Relaxed crystal structures

HgScO2 (R-3m), relaxed in r2SCAN+rVV10:
{"group": "R-3m", "cell": {"a": 3.172, "c": 20.136}, "sites": [["Hg", "3a", 0, 0, 0], ["Sc", "3b", 0, 0, 0.5], ["O", "6c", 0, 0, 0.1148]]}

ScHg4H3 (P3m1), relaxed in r2SCAN+rVV10:
{"group": "P3m1", "cell": {"a": 3.27, "c": 14.964}, "sites": [["Sc", "1a", 0, 0, 0], ["H", "1b", "1/3", "2/3", 0.0006], ["H", "1c", "2/3", "1/3", 0.0699], ["H", "1c", "2/3", "1/3", 0.93], ["Hg", "1a", 0, 0, 0.2197], ["Hg", "1b", "1/3", "2/3", 0.4087], ["Hg", "1c", "2/3", "1/3", 0.5976], ["Hg", "1a", 0, 0, 0.783]]}

ScHg4H3 (P3m1), relaxed in PBEsol:
{"group": "P3m1", "cell": {"a": 3.241, "c": 14.526}, "sites": [["Sc", "1a", 0, 0, 0], ["H", "1b", "1/3", "2/3", 0.0012], ["H", "1c", "2/3", "1/3", 0.0704], ["H", "1c", "2/3", "1/3", 0.9294], ["Hg", "1a", 0, 0, 0.2205], ["Hg", "1b", "1/3", "2/3", 0.4087], ["Hg", "1c", "2/3", "1/3", 0.595], ["Hg", "1a", 0, 0, 0.7807]]}

AgScOBr (Pmmn), relaxed in r2SCAN+rVV10:
{"group": "Pmmn", "origin": 2, "cell": {"a": 3.492, "b": 3.92, "c": 12.321}, "sites": [["Sc", "2b", 0.25, 0.75, 0.0759], ["O", "2a", 0.25, 0.25, 0.0231], ["Br", "2a", 0.25, 0.25, 0.7623], ["Ag", "2b", 0.25, 0.75, 0.5276]]}

CsScPt4P2 (P4/mmm), relaxed in r2SCAN+rVV10:
{"group": "P4/mmm", "cell": {"a": 3.975, "c": 11.01}, "sites": [["Sc", "1a", 0, 0, 0], ["Pt", "4i", 0, 0.5, 0.1861], ["P", "2g", 0, 0, 0.2928], ["Cs", "1d", 0.5, 0.5, 0.5]]}

Pt2ScTe4I (P3m1), relaxed in r2SCAN+rVV10:
{"group": "P3m1", "cell": {"a": 4.083, "c": 15.673}, "sites": [["Sc", "1a", 0, 0, 0], ["Te", "1b", "1/3", "2/3", 0.0998], ["Te", "1a", 0, 0, 0.3098], ["Pt", "1b", "1/3", "2/3", 0.392], ["Te", "1c", "2/3", "1/3", 0.4868], ["Pt", "1b", "1/3", "2/3", 0.583], ["Te", "1a", 0, 0, 0.6642], ["I", "1c", "2/3", "1/3", 0.8797]]}

Sc3Hg3CN (P3m1), relaxed in r2SCAN+rVV10:
{"group": "P3m1", "cell": {"a": 3.301, "c": 14.566}, "sites": [["Sc", "1a", 0, 0, 0], ["N", "1b", "1/3", "2/3", 0.1015], ["Sc", "1c", "2/3", "1/3", 0.1715], ["Hg", "1a", 0, 0, 0.3324], ["Hg", "1b", "1/3", "2/3", 0.4968], ["Hg", "1a", 0, 0, 0.6646], ["Sc", "1b", "1/3", "2/3", 0.8309], ["C", "1c", "2/3", "1/3", 0.9096]]}

Sc3AuHg2N2 (P-3m1), relaxed in r2SCAN+rVV10:
{"group": "P-3m1", "cell": {"a": 3.22, "c": 14.144}, "sites": [["Sc", "1a", 0, 0, 0], ["N", "2d", "1/3", "2/3", 0.0939], ["Sc", "2d", "2/3", "1/3", 0.1752], ["Hg", "2d", "1/3", "2/3", 0.3427], ["Au", "1b", 0, 0, 0.5]]}

Sc2HfHg3C2 (P-3m1), relaxed in r2SCAN+rVV10:
{"group": "P-3m1", "cell": {"a": 3.313, "c": 14.83}, "sites": [["Hf", "1a", 0, 0, 0], ["C", "2d", "1/3", "2/3", 0.0919], ["Sc", "2d", "2/3", "1/3", 0.1704], ["Hg", "2d", "1/3", "2/3", 0.3349], ["Hg", "1b", 0, 0, 0.5]]}

Sc3Cd3CN (P3m1), relaxed in r2SCAN+rVV10:
{"group": "P3m1", "cell": {"a": 3.264, "c": 14.865}, "sites": [["Sc", "1a", 0, 0, 0], ["N", "1b", "1/3", "2/3", 0.0994], ["Sc", "1c", "2/3", "1/3", 0.1698], ["Cd", "1a", 0, 0, 0.338], ["Cd", "1b", "1/3", "2/3", 0.4974], ["Cd", "1a", 0, 0, 0.659], ["Sc", "1b", "1/3", "2/3", 0.8325], ["C", "1c", "2/3", "1/3", 0.9114]]}

Sc3Cd3CN (P3m1), relaxed in PBEsol:
{"group": "P3m1", "cell": {"a": 3.244, "c": 14.817}, "sites": [["Sc", "1a", 0, 0, 0], ["N", "1b", "1/3", "2/3", 0.0983], ["Sc", "1c", "2/3", "1/3", 0.1682], ["Cd", "1a", 0, 0, 0.3368], ["Cd", "1b", "1/3", "2/3", 0.4963], ["Cd", "1a", 0, 0, 0.6583], ["Sc", "1b", "1/3", "2/3", 0.8329], ["C", "1c", "2/3", "1/3", 0.9106]]}
